Relaxed surfaces of TiPt2O6 (P-31m)

Miller indices refer to the conventional cell with roughly a = 5.2 Å, c = 4.1 Å. A slab's termination, or an adsorbate's site, needn't be the most stable one. Unless it was free, the lattice is the bulk crystal's, which may come from another functional.

A (0001) slab (36 O, 12 Pt and 6 Ti atoms), relaxed in r2SCAN+U:
54
Lattice="5.1199 0 0 0 8.8679 0 0 0 27.2554" pbc="T T F"
O 1.856 0 8.218
O 4.239 1.57 8.235
O 1.591 2.742 8.241
O 1.591 6.125 8.241
O 4.239 7.298 8.235
O 4.479 4.434 8.266
Ti 0.042 0 8.758
Pt 2.575 1.507 9.34
Pt 0.023 2.988 9.331
Pt 0.023 5.88 9.331
Pt 2.575 7.361 9.34
O 3.731 0 10.285
O 0.799 1.271 10.277
O 0.799 7.597 10.277
O 3.348 3.019 10.401
O 0.925 4.434 10.383
O 3.348 5.849 10.401
Ti 2.577 4.434 11.372
Ti 0.01 0 11.714
O 1.753 0 12.578
O 4.294 1.46 12.582
O 1.67 2.908 12.554
O 4.261 4.434 12.553
O 1.67 5.96 12.554
O 4.294 7.408 12.582
Pt 2.56 1.478 13.643
Pt 5.119 2.956 13.613
Pt 5.119 5.912 13.613
Pt 2.56 7.39 13.643
O 3.418 0 14.702
O 0.89 1.526 14.702
O 3.386 2.974 14.674
O 0.807 4.434 14.677
O 3.386 5.894 14.674
O 0.89 7.342 14.702
Ti 2.55 4.434 15.542
Ti 5.102 0 15.883
O 1.635 0 16.873
O 4.331 1.415 16.854
O 4.331 7.452 16.854
O 1.76 3.163 16.978
O 3.949 4.434 16.97
O 1.76 5.705 16.978
Pt 2.537 1.446 17.924
Pt 5.105 2.927 17.915
Pt 5.105 5.941 17.915
Pt 2.537 7.422 17.924
Ti 2.518 4.434 18.497
O 3.201 0 18.989
O 0.969 1.692 19.014
O 3.441 2.864 19.021
O 0.704 4.434 19.037
O 3.441 6.004 19.021
O 0.969 7.176 19.014

A (0001) slab (18 O, 6 Pt and 3 Ti atoms), relaxed in r2SCAN+U with the first 9 atoms held:
27
Lattice="5.1199 0 0 -2.5599 4.4339 0 0 0 26.2057" pbc="T T F"
O 1.699 0 11.535
O -0.849 1.471 11.535
O 1.711 2.963 11.535
Pt 2.56 1.478 12.578
Pt 0 2.956 12.578
O 3.421 0 13.621
O 0.849 1.471 13.621
O -1.711 2.963 13.621
Ti 0 0 14.671
O 1.933 0 7.239
O -0.967 1.674 7.239
O 1.593 2.759 7.239
Pt 2.56 1.478 8.288
Pt 0 2.956 8.288
O 3.503 0 9.36
O 0.808 1.4 9.36
O -1.752 3.034 9.36
Ti 0 0 10.336
O 1.68 0 15.842
O -0.84 1.455 15.842
O 1.72 2.979 15.842
Pt 2.56 1.478 16.862
Pt 0 2.956 16.862
O 3.313 0 18.048
O 0.904 1.565 18.048
O -1.656 2.869 18.048
Ti 0 0 18.501

A (10-12) slab (36 O, 12 Pt and 6 Ti atoms), relaxed in r2SCAN+U with the first 19 atoms held:
54
Lattice="5.1199 0 0 0 9.8058 0 0 0 26.685" pbc="T T F"
Ti 2.56 7.582 11.45
O 0.849 4.455 11.765
O 1.711 9.361 11.771
Pt 2.56 1.343 12.081
O 3.421 3.124 12.393
O 4.259 8.03 12.399
Pt 0 0.006 12.712
O 0.849 1.794 13.021
O 1.711 6.7 13.027
Ti 0 3.572 13.343
O 3.409 0.445 13.658
O 4.271 5.351 13.664
Pt 0 7.139 13.973
O 1.699 4.02 14.292
O 0.861 8.92 14.286
Pt 2.56 5.802 14.604
O 4.271 2.69 14.92
O 3.409 7.59 14.914
Ti 2.56 9.368 15.235
O 4.135 8.881 7.14
O 1.697 7.795 7.65
Pt 2.603 9.669 7.904
O 3.583 1.449 8.445
O 4.409 6.2 8.421
Pt 5.112 8.128 8.666
Ti 2.58 6.591 8.791
O 0.823 0.17 8.896
O 1.747 4.842 9.142
Ti 4.925 1.638 9.566
O 4.261 3.592 9.775
O 3.407 8.045 9.809
Pt 0.047 5.314 10.105
O 1.105 7.068 10.197
O 1.708 2.207 10.469
Pt 2.562 3.964 10.788
O 3.395 5.791 10.936
O 4.211 0.804 11.099
O 0.879 6.284 15.535
O 1.728 1.324 15.603
Pt 2.582 3.113 15.89
O 3.428 4.903 16.17
O 4.196 9.763 16.291
Pt 5.083 1.73 16.564
O 1.613 8.688 16.649
O 0.864 3.491 16.902
Ti 0.203 5.35 17.023
O 3.513 2.435 17.432
O 4.387 6.774 17.771
Pt 0.069 8.804 17.832
O 1.679 5.735 18.061
O 0.564 0.827 18.162
Pt 2.626 7.241 18.644
O 3.624 8.786 18.93
O 1.072 8.048 19.327

A (10-11) slab (24 O, 8 Pt and 4 Ti atoms), relaxed in r2SCAN+U:
36
Lattice="5.1199 0 0 2.5599 6.0971 0 0 0 26.3713" pbc="T T F"
O 6.607 5.502 7.347
Pt 2.51 0.397 7.768
O 3.46 2.06 7.755
O 4.181 4.708 8.086
O 0.762 1.154 8.466
Ti 4.867 2.763 8.626
Pt 2.505 5.353 9
O 1.72 3.561 9.299
O 6.081 5.939 10.093
O 4.231 2.482 10.347
O 3.465 4.993 10.792
Pt 2.532 3.23 11.107
O 1.667 1.44 11.345
Ti 5.122 5.724 11.565
O 5.968 3.913 11.898
Pt 5.098 2.142 12.156
O 4.309 0.347 12.471
O 3.387 2.878 12.884
O 4.293 5.389 13.487
O 0.811 1.823 13.901
Pt 0.022 0.027 14.215
O 6.832 4.353 14.473
Ti 2.558 2.543 14.807
O 3.453 0.729 15.027
Pt 5.147 5.036 15.264
O 4.214 3.274 15.579
O 3.449 5.785 16.025
O 1.599 2.327 16.279
O 5.96 4.705 17.073
Pt 5.175 2.913 17.371
Ti 2.813 5.504 17.746
O 4.358 1.015 17.905
O 3.499 3.559 18.285
O 1.659 0.11 18.617
Pt 2.61 1.773 18.603
O 6.192 2.764 19.024
